Relaxed structures from a DFT study of the aqueous cleavage of the Si-O bond of SiH2(OSiH3)-OSiH3 (a cluster model of hydrogen silsesquioxane) by H3PO4; 3 further explicit waters

They can include metastable forms and fragments. Learned potentials proposed many of the starting structures.

The reactants' complex (17 H, 9 O, 1 P and 3 Si atoms, singlet), relaxed in B3LYP-D4 in a continuum of water:
30
pbc="F F F"
Si 2.143 -0.831 1.43
O 2.282 -1.801 0.106
Si 1.844 -2.284 -1.384
O 0.197 -2.486 -1.444
Si -0.911 -3.449 -0.642
O 0.529 0.862 -0.956
P -1.001 0.698 -1.268
O -1.649 -0.113 -0.09
O -1.691 1.975 -1.585
O -1.056 -0.301 -2.485
O -1.502 3.556 0.675
O -1.728 1.226 2.123
O 1.154 2.95 0.42
H 2.86 -1.501 2.54
H 2.771 0.483 1.164
H 0.721 -0.653 1.797
H 2.488 -3.587 -1.641
H 2.182 -1.277 -2.402
H -2.238 -3.138 -1.207
H -0.56 -4.869 -0.878
H -0.866 -3.157 0.807
H 0.794 1.68 -0.401
H -1.673 0.374 0.808
H -0.623 -1.17 -2.291
H -1.715 3.15 -0.199
H -1.978 4.398 0.721
H -0.903 1.095 2.617
H -1.673 2.143 1.761
H 1.536 2.702 1.277
H 0.264 3.326 0.626

The products' complex (17 H, 9 O, 1 P and 3 Si atoms, singlet), relaxed in B3LYP-D4 in a continuum of water:
30
pbc="F F F"
Si 2.231 -1.903 -0.843
O 1.042 -1.673 -1.959
Si 0.141 -0.762 -2.954
O -0.544 -1.122 0.961
Si -1.362 -2.556 0.868
O -0.989 2.966 -2.034
P -0.287 1.73 -1.303
O 0.886 2.298 -0.56
O -1.299 0.938 -0.516
O 0.244 0.836 -2.51
O -1.875 2.064 1.918
O 1.266 -0.107 2.672
O 0.696 2.285 1.974
H 2.494 -0.645 -0.11
H 3.463 -2.333 -1.547
H 1.805 -2.968 0.092
H -1.262 -1.203 -2.87
H 0.678 -0.816 -4.324
H -0.72 -3.466 1.843
H -2.794 -2.373 1.219
H -1.282 -3.138 -0.494
H -1.801 2.739 -2.52
H -0.322 2.287 2.069
H -0.83 -0.349 0.395
H -1.836 1.68 1.007
H -2.377 2.889 1.833
H 2.156 -0.375 2.394
H 0.995 1.347 2.285
H 0.643 -0.583 2.063
H 0.84 2.311 0.95

An intermediate (17 H, 9 O, 1 P and 3 Si atoms, singlet), relaxed in B3LYP-D4 in a continuum of water:
30
pbc="F F F"
Si 1.743 -0.216 -1.974
O 0.475 0.441 -1.123
Si 0.442 1.154 0.412
O 1.966 0.434 0.912
Si 3.463 0.958 1.329
O -1.283 1.997 -0.117
P -2.544 1.396 -0.717
O -3.347 2.522 -1.503
O -2.083 0.332 -1.805
O -3.539 0.791 0.229
O -1.156 -2.389 0.187
O 1.221 -2.177 1.426
O -2.987 -1.303 1.474
H 2.906 0.702 -1.969
H 1.251 -0.385 -3.362
H 2.141 -1.534 -1.432
H -0.347 0.451 1.437
H 0.895 2.552 0.531
H 3.633 0.932 2.805
H 3.686 2.346 0.849
H 4.479 0.064 0.721
H 1.572 -1.268 1.27
H -2.815 3.028 -2.142
H -1.091 0.246 -1.773
H -1.082 -1.906 -0.652
H -2.197 -1.778 0.937
H -0.265 -2.305 0.631
H 1.862 -2.768 1.003
H -3.239 -0.422 0.956
H -3.76 -1.894 1.461

An intermediate (17 H, 9 O, 1 P and 3 Si atoms, singlet), relaxed in B3LYP-D4 in a continuum of water:
30
pbc="F F F"
Si 0.947 0.351 -2.114
O -0.079 0.914 -0.932
Si -0.057 1.305 0.673
O 2.172 0.308 0.556
Si 3.664 1.029 0.633
O -1.603 2.013 0.824
P -2.984 1.992 0.091
O -2.631 1.904 -1.457
O -3.706 0.65 0.481
O -3.84 3.151 0.396
O -0.698 -2.683 1.575
O 1.908 -2.256 0.961
O -2.472 -1.55 -0.284
H 1.314 -1.061 -1.874
H 2.153 1.2 -2.222
H 0.167 0.448 -3.37
H -0.147 0.164 1.586
H 0.805 2.433 1.033
H 4.235 0.915 1.999
H 3.464 2.452 0.287
H 4.596 0.396 -0.333
H 2.095 -0.687 0.716
H -1.752 1.488 -1.612
H -3.247 -0.201 0.196
H -0.933 -3.622 1.619
H -1.321 -2.295 0.92
H 0.951 -2.441 1.151
H 2.102 -2.735 0.141
H -3.119 -2.23 -0.537
H -1.986 -1.352 -1.102

A reactant or product on its own (7 H, 5 O, 1 P and 2 Si atoms, singlet), relaxed in B3LYP-D4 in a continuum of water:
15
pbc="F F F"
O -1.416 -1.139 -2.884
P -1.043 -0.457 -1.638
O -0.944 -1.362 -0.34
O -2.075 0.702 -1.335
O 0.38 0.192 -1.648
Si 1.719 0.264 -0.64
O 1.246 0.744 0.835
Si 0.401 0.443 2.225
H -1.731 -1.893 -0.123
H -1.93 1.207 -0.514
H 2.593 1.279 -1.242
H 2.313 -1.083 -0.589
H 0.499 -0.993 2.576
H -1.015 0.827 2.022
H 1.002 1.269 3.296
